Relaxed structures: I4122 CdAs2(100) on Cmce FeSi2(010)

2 cells of CdAs2(100) on 1 of FeSi2(010), with [010] along [001]; the film is strained by +4.2% and −3.2% in the plane and −0.7% along its normal. The learned potential PET-MAD placed the film on the substrate, for up to three pairs of terminations. DFT then relaxed up to 6 Å on each side of the interface, with the rest of the substrate held and the rest of the film rigid, and the same atoms of each slab alone.

The interface (48 As, 24 Cd, 48 Fe and 96 Si atoms), relaxed in r2SCAN+rVV10:
216
Lattice="7.7428 0 0 0 9.7996 0 0 0 60.48" pbc="T T F"
Fe 1.546 9.797 6.915
Si 3.542 1.174 7.081
Si 3.542 8.621 7.082
Si 7.362 1.242 7.393
Si 7.357 8.551 7.393
Fe 5.421 0 7.735
Si 1.776 1.273 8.754
Si 2.172 3.665 8.826
Si 2.174 6.131 8.824
Si 1.774 8.525 8.754
Fe 3.91 2.143 9.122
Fe 3.909 7.66 9.122
Fe 0.056 2.758 9.158
Fe 0.058 7.04 9.157
Si 5.63 3.709 9.332
Si 5.63 6.094 9.332
Si 6.017 1.262 9.474
Si 6.016 8.539 9.475
Fe 2.405 -0.001 10.606
Fe 1.46 4.9 10.638
Si 0.382 1.253 10.843
Si 3.539 3.656 10.844
Si 3.539 6.146 10.843
Si 0.384 8.548 10.843
Si 4.248 1.259 11.194
Si 7.335 3.649 11.19
Si 7.335 6.15 11.189
Si 4.248 8.541 11.198
Fe 5.359 4.899 11.483
Fe 6.277 9.797 11.479
Si 2.11 1.243 12.599
Si 1.764 3.659 12.594
Si 1.766 6.14 12.595
Si 2.112 8.556 12.598
Fe 0 2.123 12.936
Fe 3.871 2.776 12.936
Fe 3.871 7.023 12.936
Fe 0 7.676 12.936
Si 5.629 1.241 13.278
Si 5.985 3.659 13.278
Si 5.985 6.141 13.278
Si 5.629 8.559 13.278
Fe 1.452 0 14.421
Fe 2.42 4.9 14.421
Si 3.487 1.257 14.678
Si 0.385 3.643 14.678
Si 0.385 6.157 14.678
Si 3.487 8.543 14.678
Si 7.358 1.257 15.04
Si 4.256 3.643 15.04
Si 4.256 6.157 15.04
Si 7.358 8.543 15.04
Fe 5.323 0 15.298
Fe 6.291 4.9 15.298
Si 1.758 1.241 16.441
Si 2.114 3.659 16.441
Si 2.114 6.141 16.441
Si 1.758 8.559 16.441
Fe 3.871 2.123 16.783
Fe 0 2.776 16.783
Fe 0 7.023 16.783
Fe 3.871 7.676 16.783
Si 5.985 1.241 17.125
Si 5.629 3.659 17.125
Si 5.629 6.141 17.125
Si 5.985 8.559 17.125
Fe 2.42 0 18.268
Fe 1.452 4.9 18.268
Si 0.385 1.257 18.526
Si 3.487 3.643 18.526
Si 3.487 6.157 18.526
Si 0.385 8.543 18.526
Si 4.256 1.257 18.887
Si 7.358 3.643 18.887
Si 7.358 6.157 18.887
Si 4.256 8.543 18.887
Fe 6.291 0 19.145
Fe 5.323 4.9 19.145
Si 2.114 1.241 20.288
Si 1.758 3.659 20.288
Si 1.758 6.141 20.288
Si 2.114 8.559 20.288
Fe 0 2.123 20.63
Fe 3.871 2.776 20.63
Fe 3.871 7.023 20.63
Fe 0 7.676 20.63
Si 5.629 1.241 20.973
Si 5.985 3.659 20.973
Si 5.985 6.141 20.973
Si 5.629 8.559 20.973
Fe 1.452 0 22.115
Fe 2.42 4.9 22.115
Si 3.487 1.257 22.373
Si 0.385 3.643 22.373
Si 0.385 6.157 22.373
Si 3.487 8.543 22.373
Si 7.358 1.257 22.735
Si 4.256 3.643 22.735
Si 4.256 6.157 22.735
Si 7.358 8.543 22.735
Fe 5.323 0 22.992
Fe 6.291 4.9 22.992
Si 1.758 1.241 24.135
Si 2.114 3.659 24.135
Si 2.114 6.141 24.135
Si 1.758 8.559 24.135
Fe 3.871 2.123 24.478
Fe 0 2.776 24.478
Fe 0 7.023 24.478
Fe 3.871 7.676 24.478
Si 5.989 1.246 24.818
Si 5.621 3.661 24.82
Si 5.627 6.143 24.818
Si 5.994 8.565 24.815
Fe 1.465 4.897 25.973
Fe 2.397 9.794 25.964
Si 0.423 1.265 26.247
Si 3.466 3.642 26.233
Si 3.485 6.163 26.23
Si 0.413 8.534 26.225
Si 4.204 1.267 26.576
Si 7.35 3.639 26.576
Si 7.371 6.136 26.565
Si 4.223 8.557 26.56
Fe 6.308 0.017 26.804
Fe 5.309 4.908 26.817
Si 1.708 3.633 28.022
Si 1.786 6.11 28.017
Si 2.099 1.224 28.136
Si 2.098 8.575 28.05
Fe 7.666 2.143 28.291
Fe 3.837 2.774 28.309
Fe 0.032 7.592 28.291
Fe 3.883 7.045 28.358
Si 5.736 8.467 28.457
Si 5.557 1.288 28.573
Si 5.948 3.652 28.64
Si 6.022 6.111 28.636
Fe 2.372 4.847 29.88
Cd 0.121 9.768 29.922
Si 0.356 6.077 30.045
Si 0.24 3.503 30.103
As 4.061 8.943 30.054
Si 4.235 3.602 30.39
Si 4.304 6.076 30.384
Fe 6.251 4.899 30.567
As 2.192 0.724 31.588
As 1.877 3.117 31.718
As 2.573 6.371 31.948
As 5.715 9.17 31.961
Cd 6.811 6.703 32.347
As 5.432 3.81 32.429
As 3.768 0.22 33.411
As 3.791 5.169 33.744
Cd 1.772 8.245 34.018
Cd 5.576 2.049 34.353
Cd 1.792 3.534 34.369
Cd 4.91 7.442 34.425
As 7.631 0.339 34.675
As 7.592 5.323 34.707
As 1.336 1.661 36.189
As 6.1 4.075 36.186
As 1.336 6.561 36.189
As 6.1 8.975 36.186
As 7.587 2.868 37.694
As 7.587 7.768 37.694
Cd 5.65 1.013 38.156
Cd 1.79 4.721 38.156
Cd 5.65 5.913 38.156
Cd 1.79 9.62 38.156
As 3.719 2.867 38.663
As 3.719 7.767 38.663
As 2.228 1.625 40.155
As 5.208 4.111 40.159
As 2.228 6.525 40.155
As 5.208 9.011 40.159
As 3.716 0.418 41.664
As 3.716 5.318 41.664
Cd 5.661 2.271 42.125
Cd 1.778 3.463 42.126
Cd 5.661 7.171 42.125
Cd 1.778 8.363 42.126
As 7.59 0.417 42.633
As 7.59 5.317 42.633
As 1.336 1.661 44.128
As 6.1 4.075 44.125
As 1.336 6.561 44.128
As 6.1 8.975 44.125
As 7.587 2.868 45.633
As 7.587 7.768 45.633
Cd 5.65 1.013 46.095
Cd 1.79 4.721 46.095
Cd 5.65 5.913 46.095
Cd 1.79 9.62 46.095
As 3.719 2.867 46.602
As 3.719 7.767 46.602
As 2.228 1.625 48.094
As 5.208 4.111 48.098
As 2.228 6.525 48.094
As 5.208 9.011 48.098
As 3.717 0.412 49.586
As 3.717 5.312 49.586
Cd 5.76 2.187 49.91
Cd 5.76 7.087 49.91
Cd 1.834 3.422 50.19
Cd 1.834 8.322 50.19
As 7.694 0.475 50.646
As 7.694 5.375 50.646
As 6.124 4.01 51.992
As 6.124 8.91 51.992
As 1.427 1.698 52.198
As 1.427 6.598 52.198
Cd 6.05 1.13 53.57
As 7.718 3.069 53.621
Cd 6.05 6.03 53.57
As 7.718 7.969 53.621

The strained slab of I4122 CdAs2(100) alone (48 As and 24 Cd atoms), relaxed in r2SCAN+rVV10:
72
Lattice="7.7428 0 0 0 9.7996 0 0 0 36" pbc="T T F"
As 3.888 2.691 6.522
As 3.888 7.591 6.522
Cd 2.292 4.667 6.574
Cd 2.292 9.567 6.575
As 5.323 4.114 7.937
As 5.323 9.014 7.937
As 2.246 1.779 8.144
As 2.245 6.678 8.145
As 3.819 0.413 9.519
As 3.819 5.313 9.519
Cd 5.739 2.362 9.908
Cd 5.739 7.262 9.908
Cd 1.91 3.615 10.26
Cd 1.91 8.515 10.26
As 7.595 0.474 10.559
As 7.595 5.374 10.559
As 1.343 1.714 12.054
As 6.106 4.128 12.051
As 1.343 6.614 12.054
As 6.106 9.028 12.051
As 7.594 2.921 13.559
As 7.594 7.821 13.559
Cd 5.656 1.066 14.021
Cd 1.796 4.774 14.021
Cd 5.656 5.966 14.021
Cd 1.796 9.673 14.021
As 3.725 2.92 14.528
As 3.725 7.82 14.528
As 2.235 1.678 16.02
As 5.214 4.164 16.024
As 2.235 6.578 16.02
As 5.214 9.064 16.024
As 3.722 0.471 17.529
As 3.722 5.371 17.529
Cd 5.667 2.324 17.99
Cd 1.785 3.516 17.991
Cd 5.667 7.224 17.99
Cd 1.785 8.416 17.991
As 7.597 0.47 18.498
As 7.597 5.37 18.498
As 1.343 1.714 19.993
As 6.106 4.128 19.99
As 1.343 6.614 19.993
As 6.106 9.028 19.99
As 7.594 2.921 21.498
As 7.594 7.821 21.498
Cd 5.656 1.066 21.96
Cd 1.796 4.774 21.96
Cd 5.656 5.966 21.96
Cd 1.796 9.673 21.96
As 3.725 2.92 22.467
As 3.725 7.82 22.467
As 2.235 1.678 23.959
As 5.214 4.164 23.963
As 2.235 6.578 23.959
As 5.214 9.064 23.963
As 3.723 0.465 25.451
As 3.723 5.365 25.451
Cd 5.766 2.24 25.775
Cd 5.766 7.14 25.775
Cd 1.841 3.475 26.055
Cd 1.841 8.375 26.055
As 7.7 0.528 26.511
As 7.7 5.428 26.511
As 6.13 4.063 27.857
As 6.13 8.963 27.857
As 1.433 1.751 28.063
As 1.433 6.651 28.063
Cd 6.056 1.183 29.434
Cd 6.056 6.083 29.434
As 7.724 3.122 29.486
As 7.724 8.022 29.486

The interface (48 As, 24 Cd, 48 Fe and 96 Si atoms), relaxed in r2SCAN+rVV10:
216
Lattice="7.7428 0 0 0 9.7996 0 0 0 60.48" pbc="T T F"
Si 2.115 1.288 6.728
Si 1.759 3.605 6.724
Fe 7.724 2.141 7.035
Fe 3.892 2.757 7.041
Si 5.615 1.216 7.294
Si 6.005 3.678 7.295
Fe 1.499 0.002 8.472
Fe 2.372 4.897 8.468
Si 3.567 1.244 8.678
Si 0.306 3.652 8.672
Si 0.396 6.089 8.688
Si 3.479 8.603 8.684
Si 7.352 1.222 9.028
Si 4.264 3.676 9.027
Si 4.258 6.197 8.95
Si 7.357 8.507 8.958
Fe 6.223 4.95 9.299
Fe 5.391 9.748 9.3
Si 1.772 1.236 10.416
Si 2.103 3.664 10.411
Si 2.129 6.145 10.415
Si 1.746 8.553 10.417
Fe 3.866 2.138 10.784
Fe 0.006 2.765 10.782
Fe 7.739 7.009 10.775
Fe 3.879 7.691 10.778
Si 5.976 1.234 11.094
Si 5.635 3.668 11.093
Si 5.601 6.153 11.11
Si 6.015 8.549 11.113
Fe 2.413 0.002 12.259
Fe 1.458 4.897 12.258
Si 0.385 1.257 12.495
Si 3.487 3.643 12.495
Si 3.487 6.157 12.495
Si 0.385 8.543 12.495
Si 4.256 1.257 12.857
Si 7.358 3.643 12.857
Si 7.358 6.157 12.857
Si 4.256 8.543 12.857
Fe 6.291 0 13.115
Fe 5.323 4.9 13.115
Si 2.114 1.241 14.258
Si 1.758 3.659 14.258
Si 1.758 6.141 14.258
Si 2.114 8.559 14.258
Fe 0 2.123 14.6
Fe 3.871 2.776 14.6
Fe 3.871 7.023 14.6
Fe 0 7.676 14.6
Si 5.629 1.241 14.942
Si 5.985 3.659 14.942
Si 5.985 6.141 14.942
Si 5.629 8.559 14.942
Fe 1.452 0 16.085
Fe 2.42 4.9 16.085
Si 3.487 1.257 16.343
Si 0.385 3.643 16.343
Si 0.385 6.157 16.343
Si 3.487 8.543 16.343
Si 7.358 1.257 16.704
Si 4.256 3.643 16.704
Si 4.256 6.157 16.704
Si 7.358 8.543 16.704
Fe 5.323 0 16.962
Fe 6.291 4.9 16.962
Si 1.758 1.241 18.105
Si 2.114 3.659 18.105
Si 2.114 6.141 18.105
Si 1.758 8.559 18.105
Fe 3.871 2.123 18.447
Fe 0 2.776 18.447
Fe 0 7.023 18.447
Fe 3.871 7.676 18.447
Si 5.985 1.241 18.79
Si 5.629 3.659 18.79
Si 5.629 6.141 18.79
Si 5.985 8.559 18.79
Fe 2.42 0 19.932
Fe 1.452 4.9 19.932
Si 0.385 1.257 20.19
Si 3.487 3.643 20.19
Si 3.487 6.157 20.19
Si 0.385 8.543 20.19
Si 4.256 1.257 20.552
Si 7.358 3.643 20.552
Si 7.358 6.157 20.552
Si 4.256 8.543 20.552
Fe 6.291 0 20.809
Fe 5.323 4.9 20.809
Si 2.114 1.241 21.952
Si 1.758 3.659 21.952
Si 1.758 6.141 21.952
Si 2.114 8.559 21.952
Fe 0 2.123 22.295
Fe 3.871 2.776 22.295
Fe 3.871 7.023 22.295
Fe 0 7.676 22.295
Si 5.629 1.241 22.637
Si 5.985 3.659 22.637
Si 5.985 6.141 22.637
Si 5.629 8.559 22.637
Fe 1.452 0 23.78
Fe 2.42 4.9 23.78
Si 3.487 1.257 24.037
Si 0.385 3.643 24.037
Si 0.385 6.157 24.037
Si 3.487 8.543 24.037
Si 7.364 1.259 24.395
Si 4.25 3.632 24.404
Si 4.251 6.155 24.389
Si 7.353 8.544 24.396
Fe 5.327 0.001 24.663
Fe 6.282 4.895 24.66
Si 1.749 1.245 25.806
Si 2.14 3.654 25.807
Si 2.116 6.152 25.77
Si 1.752 8.568 25.799
Fe 7.728 7.041 26.135
Fe 3.872 7.684 26.144
Fe 3.884 2.092 26.166
Fe 0.001 2.784 26.159
Si 6.019 1.246 26.477
Si 5.578 3.641 26.489
Si 5.599 6.134 26.464
Si 5.995 8.566 26.494
Fe 1.42 4.952 27.517
Fe 2.42 0.005 27.634
Si 3.479 6.134 27.88
Si 0.394 8.558 27.894
Si 0.414 1.309 27.963
Si 3.332 3.6 28.008
Si 4.351 1.121 28.243
Si 7.33 3.774 28.168
Si 7.327 6.186 28.206
Si 4.229 8.505 28.243
Fe 5.31 4.877 28.477
Fe 6.305 9.779 28.513
Si 1.641 6.044 29.43
As 2.421 1.846 29.49
Si 2.131 8.55 29.663
Fe 3.865 7.041 29.999
Fe 7.738 7.622 30.028
Si 5.948 6.191 30.175
Si 5.603 8.506 30.269
Cd 5.815 3.213 30.537
Cd 0.156 0.318 30.827
As 2.643 5.597 31.393
As 3.529 9.052 31.617
As 0.657 6.793 32.251
As 7.534 2.127 32.546
As 3.796 3.93 32.606
As 2.192 8.208 33.593
As 1.783 3.022 33.708
Cd 0.007 0.08 34.3
Cd 0.004 5.054 34.324
Cd 3.888 6.143 34.369
Cd 3.547 1.33 34.73
As 5.818 3.127 34.907
As 5.846 8.016 34.892
As 7.32 1.877 36.41
As 4.34 4.363 36.407
As 7.32 6.777 36.41
As 4.34 9.263 36.407
As 5.828 0.671 37.915
As 5.828 5.57 37.915
Cd 3.891 2.526 38.377
Cd 0.03 3.718 38.377
Cd 3.891 7.425 38.377
Cd 0.03 8.617 38.377
As 1.96 0.672 38.884
As 1.96 5.572 38.884
As 0.469 1.913 40.376
As 3.448 4.327 40.38
As 0.469 6.813 40.376
As 3.448 9.227 40.38
As 1.957 3.12 41.884
As 1.957 8.02 41.884
Cd 0.019 0.076 42.347
Cd 3.902 1.268 42.346
Cd 0.019 4.976 42.347
Cd 3.902 6.168 42.346
As 5.831 3.122 42.854
As 5.831 8.021 42.854
As 7.32 1.877 44.349
As 4.34 4.363 44.346
As 7.32 6.777 44.349
As 4.34 9.263 44.346
As 5.828 0.671 45.854
As 5.828 5.57 45.854
Cd 3.891 2.526 46.316
Cd 0.03 3.718 46.316
Cd 3.891 7.425 46.316
Cd 0.03 8.617 46.316
As 1.96 0.672 46.823
As 1.96 5.572 46.823
As 0.469 1.913 48.315
As 3.448 4.327 48.319
As 0.469 6.813 48.315
As 3.448 9.227 48.319
As 1.957 3.126 49.807
As 1.957 8.026 49.807
Cd 4.001 1.352 50.131
Cd 4.001 6.251 50.131
Cd 0.075 0.117 50.41
Cd 0.075 5.016 50.41
As 5.935 3.063 50.867
As 5.935 7.963 50.867
As 4.365 4.428 52.213
As 4.365 9.328 52.213
As 7.411 1.841 52.419
As 7.411 6.74 52.419
As 5.959 0.47 53.842
Cd 4.29 2.409 53.791
As 5.959 5.37 53.842
Cd 4.29 7.309 53.791
